Relaxed crystal structures

BaCrO3 (P63/mmc), relaxed in r2SCAN+U:
{"group": "P6_3/mmc", "cell": {"a": 5.717, "c": 4.844}, "sites": [["Ba", "2d", "1/3", "2/3", 0.75], ["Cr", "2a", 0, 0, 0], ["O", "6h", 0.1496, 0.2992, 0.25]]}

CrB3O6 (P63/mmc), relaxed in r2SCAN+U:
{"group": "P6_3/mmc", "cell": {"a": 7.278, "c": 5.327}, "sites": [["Cr", "2a", 0, 0, 0], ["B", "6h", 0.2239, 0.4478, 0.25], ["O", "6h", 0.1161, 0.2322, 0.25], ["O", "6h", 0.4423, 0.8846, 0.25]]}

Cs2CrO3 (C2/c), relaxed in r2SCAN+U:
{"group": "C2/c", "cell": {"a": 10.954, "b": 7.787, "c": 5.506, "beta": 95.47}, "sites": [["Cs", "8f", 0.1626, 0.1534, 0.23], ["Cr", "4e", 0, 0.5688, 0.25], ["O", "4e", 0, 0.7934, 0.25], ["O", "8f", 0.1087, 0.4685, 0.475]]}

Bi3CrO6 (P21/m), relaxed in r2SCAN+U:
{"group": "P2_1/m", "cell": {"a": 8.891, "b": 5.925, "c": 9.463, "beta": 138.51}, "sites": [["Cr", "2c", 0, 0, 0.5], ["Bi", "2e", 0.9848, 0.25, 0.1464], ["Bi", "2e", 0.6558, 0.25, 0.5191], ["Bi", "2e", 0.3892, 0.25, -0.0035], ["O", "4f", 0.7779, -0.0003, 0.7427], ["O", "4f", 0.6805, 0.0083, 0.2065], ["O", "2e", 0.0892, 0.25, 0.4312], ["O", "2e", 0.9576, 0.25, 0.6092]]}

CrSi2O5 (Imma), relaxed in r2SCAN+U:
{"group": "Imma", "cell": {"a": 5.407, "b": 13.535, "c": 8.919}, "sites": [["Cr", "4c", 0.25, 0.25, 0.25], ["Si", "8h", 0, 0.0315, 0.1732], ["O", "4a", 0, 0, 0], ["O", "8g", 0.25, 0.5122, 0.25], ["O", "8h", 0, 0.1507, 0.1912]]}

CrAs3O6 (Ima2), relaxed in r2SCAN+U:
{"group": "Ima2", "cell": {"a": 5.331, "b": 11.327, "c": 9.346}, "sites": [["Cr", "4a", 0, 0, 0], ["As", "4b", 0.25, 0.2852, 0.0448], ["As", "4b", 0.25, 0.8964, 0.6774], ["As", "4b", 0.25, 0.9046, 0.3155], ["O", "4b", 0.25, 0.1312, 0.0125], ["O", "4b", 0.25, 0.9324, 0.1299], ["O", "4b", 0.25, 0.9298, 0.8628], ["O", "4a", 0, 0, 0.3668], ["O", "8c", 0.0035, 0.2912, 0.1801]]}

CrAs3O6 (Aem2), relaxed in r2SCAN+U:
{"group": "Aem2", "cell": {"a": 7.737, "b": 5.316, "c": 13.882}, "sites": [["Cr", "4a", 0, 0, 0], ["As", "4c", 0.2521, 0.25, 0.1869], ["As", "4c", 0.2662, 0.25, 0.8235], ["As", "4c", 0.6087, 0.25, 0.0574], ["O", "4c", 0.0895, 0.25, 0.0956], ["O", "4c", 0.0999, 0.25, 0.9112], ["O", "4c", 0.8047, 0.25, 0.9906], ["O", "4b", 0.5, 0, -0.0071], ["O", "8d", 0.1703, -0.0003, 0.2558]]}

CrSb3O6 (Ima2), relaxed in r2SCAN+U:
{"group": "Ima2", "cell": {"a": 5.545, "b": 12.101, "c": 9.907}, "sites": [["Cr", "4a", 0, 0, 0], ["Sb", "4b", 0.25, 0.2791, 0.0291], ["Sb", "4b", 0.25, 0.9038, 0.6781], ["Sb", "4b", 0.25, 0.8961, 0.3097], ["O", "4b", 0.25, 0.1194, 0.0087], ["O", "4b", 0.25, 0.9361, 0.1202], ["O", "4b", 0.25, 0.9337, 0.8715], ["O", "4a", 0, 0, 0.3652], ["O", "8c", 0.0023, 0.29, 0.1735]]}

CrReO4 (C2/m), relaxed in r2SCAN+U:
{"group": "C2/m", "cell": {"a": 9.273, "b": 5.685, "c": 4.685, "beta": 92.22}, "sites": [["Re", "4g", 0, 0.2228, 0], ["Cr", "4i", 0.2623, 0, 0.4923], ["O", "8j", 0.145, 0.2391, 0.2988], ["O", "4i", 0.1173, 0, 0.7864], ["O", "4i", 0.4059, 0, 0.1876]]}

Cs2CrO3 (Cmcm), relaxed in r2SCAN+U:
{"group": "Cmcm", "cell": {"a": 12.913, "b": 6.94, "c": 5.995}, "sites": [["Cs", "8g", 0.1533, 0.2909, 0.25], ["Cr", "4c", 0, 0.8462, 0.25], ["O", "4a", 0, 0, 0], ["O", "8g", 0.1116, 0.711, 0.25]]}

Cs2CrO3 (C2/m), relaxed in r2SCAN+U:
{"group": "I2/m", "cell": {"a": 9.884, "b": 6.354, "c": 8.533, "beta": 97.9}, "sites": [["Cs", "4i", 0.4383, 0, 0.773], ["Cs", "4i", 0.8104, 0, 0.6076], ["Cr", "4i", 0.1162, 0, 0.938], ["O", "4i", 0.275, 0, 0.0488], ["O", "4i", 0.1219, 0, 0.7385], ["O", "4g", 0, 0.204, 0]]}

K2CrO3 (C2/c), relaxed in r2SCAN+U:
{"group": "C2/c", "cell": {"a": 9.869, "b": 6.963, "c": 5.391, "beta": 96.68}, "sites": [["K", "8f", 0.1611, 0.1422, 0.2181], ["Cr", "4e", 0, 0.5765, 0.25], ["O", "4e", 0, 0.8264, 0.25], ["O", "8f", 0.1212, 0.4607, 0.4774]]}
